Relaxed point defects in InAl3Sb4 (P-43m)

Each is one defect in a periodic cell, named by the atoms that it adds and removes. Nearby atoms may have rearranged, and its site needn't be the most stable one. Unless it was free, the lattice is the bulk crystal's, which may come from another functional.

Ti in place of one In atom (Al18In5Sb24Ti, charge +1), relaxed in r2SCAN+rVV10:
48
Lattice="-6.2446 -6.2446 6.2446 -6.2446 6.2446 6.2446 -6.2446 0 -12.4892" pbc="T T T"
Al -9.366 0.027 -9.361
Sb -7.861 1.625 -7.842
Al -9.356 -3.119 -6.269
Ti -12.489 -6.229 -6.241
In -6.248 -0.006 -6.235
Al -9.371 3.134 -6.223
Sb -10.923 -4.674 -4.682
Sb -7.862 -1.626 -4.631
Sb -10.869 1.605 -4.633
Al -12.512 -3.12 -3.124
Al -9.358 -0.006 -3.12
Al -3.127 -0.012 -3.125
Al -12.455 3.134 -3.131
Al -6.252 3.113 -3.123
Sb -7.857 -4.633 -1.624
Sb -10.865 -1.632 -1.628
Sb -4.643 -1.606 -1.613
Sb -14.09 1.628 -1.635
Sb -7.854 1.605 -1.606
Sb -10.87 4.644 -1.607
Al -9.366 -3.138 -0.002
In -12.475 -0.003 -0.029
In -6.25 -0.005 0.018
Al -9.365 3.118 -0.001
Sb -10.874 -4.632 1.618
Sb -14.085 -1.601 1.603
Sb -7.864 -1.629 1.62
Sb -1.559 -1.553 1.557
Sb -10.876 1.605 1.602
Sb -4.644 1.628 1.629
Sb -7.859 4.648 1.599
Al -6.224 -3.122 3.117
Al -15.603 -0.014 3.118
Al -9.372 -0.006 3.114
Al -12.485 3.113 3.114
Al -6.277 3.138 3.124
Sb -10.867 -1.631 4.621
Sb -4.621 -1.609 4.622
Sb -7.86 1.605 4.626
Sb -7.808 -4.677 4.682
In -12.478 -0.008 6.222
In -6.241 0.006 6.239
Al -9.36 3.131 6.218
Al -9.375 -3.12 6.266
Sb -10.874 1.624 7.838
Sb -7.864 -1.602 7.859
Al -9.366 0.029 9.353
Sb -10.932 -1.547 10.931

Ti in place of one In atom (Al18In5Sb24Ti, charge -1, atomic moments summing to 1.5 μB), relaxed in r2SCAN+rVV10:
48
Lattice="-6.2446 -6.2446 6.2446 -6.2446 6.2446 6.2446 -6.2446 0 -12.4892" pbc="T T T"
Sb -7.855 1.613 -7.874
In -6.241 0 -6.271
Al -9.373 3.128 -6.275
Al -9.372 -3.126 -6.229
Sb -10.899 -4.654 -4.666
Sb -7.847 -1.6 -4.639
Sb -10.878 1.619 -4.64
Al -12.468 -3.129 -3.142
Al -6.242 -3.117 -3.122
Al -9.368 0.008 -3.13
Al -3.114 0.033 -3.117
Al -12.511 3.127 -3.133
Sb -7.85 -4.629 -1.604
Sb -10.875 -1.604 -1.615
Sb -4.617 -1.616 -1.622
Sb -14.105 1.611 -1.612
Sb -7.851 1.61 -1.609
Sb -10.865 4.631 -1.628
Al -9.366 -3.115 0
In -12.501 -0.007 -0.002
In -6.227 -0.005 -0.007
Al -9.366 3.129 0
Sb -10.884 -4.631 1.599
Sb -14.113 -1.613 1.616
Sb -7.853 -1.601 1.607
Sb -10.882 1.61 1.605
Sb -4.625 1.612 1.608
Sb -7.865 4.634 1.622
Al -12.492 -3.118 3.117
Al -6.263 -3.13 3.132
Al -15.618 0.032 3.111
Al -9.363 0.008 3.124
Al -3.116 -0.024 3.112
Al -6.22 3.13 3.127
Sb -10.881 -1.604 4.63
Sb -4.631 -1.616 4.631
Sb -7.852 1.62 4.632
Sb -7.832 -4.654 4.659
Ti -6.246 -6.243 6.244
Al -9.358 -3.127 6.224
In -6.243 -0.005 6.239
In -12.489 -0.002 6.257
Al -9.358 3.125 6.27
Sb -7.832 4.655 7.831
Sb -7.854 -1.614 7.85
Sb -10.878 1.609 7.866
Al -9.37 -0.022 9.371
Sb -10.9 -1.585 10.9

Ti in place of one In atom (Al18In5Sb24Ti, charge -3, atomic moments summing to 1.5 μB), relaxed in r2SCAN+rVV10:
48
Lattice="-6.2446 -6.2446 6.2446 -6.2446 6.2446 6.2446 -6.2446 0 -12.4892" pbc="T T T"
Sb -10.88 -1.629 -7.85
Sb -7.847 1.607 -7.881
In -6.23 0.009 -6.261
Al -9.365 3.131 -6.29
Al -9.381 -3.142 -6.215
Sb -10.921 -4.704 -4.703
Sb -10.881 1.629 -4.65
Sb -7.863 -1.581 -4.638
Al -12.447 -3.153 -3.162
Al -6.249 -3.097 -3.131
Al -15.597 -0.023 -3.126
Al -9.373 0.035 -3.129
Al -3.108 0.047 -3.108
Al -12.516 3.128 -3.127
Sb -7.853 -4.602 -1.608
Sb -17.123 -1.561 -1.602
Sb -10.876 -1.599 -1.627
Sb -4.611 -1.621 -1.625
Sb -14.105 1.607 -1.606
Sb -7.851 1.631 -1.61
Sb -10.863 4.636 -1.635
Al -9.362 -3.085 -0.003
In -12.498 -0.012 0.006
In -6.231 -0.007 -0.016
Al -9.368 3.136 -0.001
Sb -10.875 -4.604 1.601
Sb -14.117 -1.622 1.621
Sb -7.847 -1.596 1.617
Sb -1.635 -1.595 1.624
Sb -10.886 1.631 1.607
Sb -4.63 1.614 1.6
Sb -7.869 4.637 1.627
Al -6.274 -3.152 3.147
Al -12.484 -3.104 3.122
Al -15.618 0.046 3.101
Al -9.358 0.033 3.116
Al -3.138 -0.014 3.122
Al -6.209 3.141 3.127
Sb -10.864 -1.59 4.627
Sb -7.847 1.627 4.636
Sb -7.795 -4.704 4.687
Al -9.343 -3.147 6.202
In -12.498 0.001 6.248
In -6.246 -0.023 6.241
Al -9.371 3.117 6.276
Ti -6.265 6.157 6.266
Sb -7.851 -1.633 7.845
Sb -10.883 1.597 7.871

Ti in place of one In atom (Al18In5Sb24Ti, atomic moments summing to 0.9 μB), relaxed in r2SCAN+rVV10:
48
Lattice="-6.2446 -6.2446 6.2446 -6.2446 6.2446 6.2446 -6.2446 0 -12.4892" pbc="T T T"
Sb -7.84 1.607 -7.87
Sb -10.911 4.65 -7.813
Al -9.35 -3.114 -6.259
In -6.226 -0.004 -6.258
Al -9.357 3.115 -6.26
Sb -10.903 -4.647 -4.695
Sb -7.845 -1.606 -4.645
Sb -10.863 1.607 -4.643
Al -12.482 -3.125 -3.142
Al -9.355 0 -3.129
Al -3.108 0.008 -3.112
Al -12.476 3.126 -3.144
Al -6.243 3.12 -3.129
Sb -7.857 -4.631 -1.629
Sb -10.866 -1.618 -1.628
Sb -4.627 -1.618 -1.623
Sb -14.093 1.619 -1.633
Sb -7.846 1.608 -1.611
Sb -10.86 4.634 -1.63
Al -9.362 -3.127 -0.008
In -12.485 -0.005 -0.025
In -6.233 -0.009 0
Al -9.361 3.123 -0.007
Sb -10.866 -4.633 1.611
Sb -14.092 -1.614 1.598
Sb -7.853 -1.618 1.607
Sb -10.876 1.607 1.595
Sb -4.629 1.617 1.609
Sb -7.858 4.639 1.608
Al -6.239 -3.128 3.121
Al -15.613 0.007 3.092
Al -9.364 0 3.109
Al -3.101 -0.002 3.098
Al -12.484 3.12 3.108
Al -6.244 3.128 3.12
Sb -10.873 -1.611 4.619
Sb -4.613 -1.61 4.611
Sb -7.855 1.609 4.621
Sb -7.817 -4.648 4.68
Ti -6.237 -6.238 6.238
Al -9.37 -3.114 6.24
In -12.49 -0.006 6.23
In -6.234 0 6.229
Al -9.363 3.115 6.24
Sb -10.879 1.605 7.849
Sb -7.811 4.649 7.794
Sb -7.858 -1.605 7.852
Al -9.373 -0.003 9.368
